Relaxed structures from a DFT study of the aqueous oxidation of the Si-H bond of SiH(SiH3)2-H (a cluster model of silicon) by H2O2 with HCl; 3 further explicit waters, its parts already together, one-step oxidation

They can include metastable forms and fragments. Learned potentials proposed many of the starting structures.

The reactants' complex (1 Cl, 17 H, 5 O and 3 Si atoms, singlet), relaxed in B3LYP-D4 in a continuum of water:
26
pbc="F F F"
Si 1.493 -2.259 1.16
Si -0.173 -1.34 2.536
Si -2.304 -1.834 1.686
H -0.047 -1.92 3.902
O -0.278 -0.264 -3.132
O -0.915 -0.622 -1.895
Cl 2.04 1.748 -2.772
O 1.717 1.275 0.306
O -0.556 3.281 -1.873
O -0.781 1.386 -0.175
H 2.849 -1.788 1.547
H 1.256 -1.904 -0.264
H 1.461 -3.742 1.274
H -0.001 0.133 2.648
H -2.524 -3.305 1.697
H -3.37 -1.194 2.503
H -2.43 -1.353 0.286
H 2.001 1.448 -0.625
H -0.397 -1.387 -1.578
H 0.447 0.371 -2.871
H -0.794 2.205 -0.802
H 2.062 2.018 0.826
H -0.366 4.153 -1.491
H 0.302 2.965 -2.249
H -0.894 0.593 -0.784
H 0.204 1.335 0.141

The products' complex (1 Cl, 17 H, 5 O and 3 Si atoms, singlet), relaxed in B3LYP-D4 in a continuum of water:
26
pbc="F F F"
Si -2.489 -1.349 -0.867
Si -2.098 0.854 -0.135
Si -1.569 2.219 -1.977
H -0.469 -0.58 1.919
O -0.903 0.861 1.042
O 2.047 -1.716 0.985
Cl 1.654 2.171 0.009
O 3.387 0.307 1.84
O 1.628 -0.671 -1.331
O -0.094 -1.399 2.331
H -2.757 -2.264 0.275
H -3.661 -1.375 -1.784
H -1.304 -1.864 -1.606
H -3.344 1.368 0.498
H -1.245 3.613 -1.577
H -0.447 1.66 -2.772
H -2.779 2.253 -2.848
H -0.044 1.293 0.788
H 2.65 -0.979 1.368
H 1.585 0.276 -1.054
H 2.937 0.998 1.294
H 4.317 0.328 1.565
H 0.766 -0.865 -1.733
H 1.835 -1.394 0.035
H -0.768 -2.087 2.212
H 1.165 -1.659 1.523
